Relaxed point defects in NaHf2Au3O6 (C2/m)

Each is one defect in a periodic cell, named by the atoms that it adds and removes. Nearby atoms may have rearranged, and its site needn't be the most stable one. Unless it was free, the lattice is the bulk crystal's, which may come from another functional.

Au in place of one O atom (Au16Hf10Na5O29, charge -4, atomic moments summing to 0.8 μB), loosely relaxed in r2SCAN:
60
Lattice="7.644 0 -6.1923 0 9.9051 0 6.6815 4.9526 6.1765" pbc="T T T"
O 6.685 4.989 -5.181
O 6.586 8.167 -5.175
O 6.501 1.843 -5.124
Au 6.622 5.026 -3.181
Au 6.677 8.241 -3.185
Au 6.562 1.784 -3.125
Au 9.469 3.135 -3.112
Au 9.475 6.78 -3.063
Au 3.749 0.05 -2.984
Au 3.84 3.047 -3.039
Au 10.833 10.124 -2.925
O 6.595 5.076 -1.169
O 3.886 7.155 -1.2
O 6.794 8.189 -1.184
O 9.384 9.93 -1.219
O 6.629 1.867 -1.132
O 9.696 3.193 -1.14
O 9.622 6.818 -1.051
O 12.469 7.896 -1.059
O 3.979 2.927 -0.962
O 12.02 4.979 -0.969
O 12.424 11.806 -0.962
O 3.572 9.984 -0.947
Hf 5.644 6.717 -0.226
Hf 8.511 11.604 -0.219
Hf 5.785 3.515 -0.065
Hf 8.563 8.409 -0.094
Na 5.662 9.951 -0.06
Na 8.588 5.064 0.028
Hf 14.191 8.334 -0.028
Na 11.355 9.969 0.023
Hf 11.44 13.228 -0.007
Hf 2.684 1.655 0.063
Hf 11.373 6.548 0.05
Hf 2.727 8.345 0.13
Na 2.71 4.929 0.392
O 4.825 5.134 0.594
O 7.603 3.235 0.726
O 7.745 10.011 0.701
O 7.412 6.959 0.936
O 4.574 7.909 1.046
O 1.917 9.965 0.989
O 10.237 11.797 0.965
O 1.551 3.048 1.096
O 1.687 6.834 1.13
O 10.31 8.09 1.054
O 10.625 4.966 1.172
Au 4.554 12.182 2.102
Au 5.771 4.673 2.997
Au 7.571 6.923 2.995
Au 5.894 9.993 3.002
Au 10.388 11.934 2.983
Au 7.235 12.254 3.047
Au 4.687 7.605 3.082
Au 8.583 9.854 3.166
O 7.706 6.911 5.069
O 7.757 13.101 5.248
O 7.464 9.911 5.432
Na 6.582 5.004 6.003
Hf 6.613 11.629 6.002
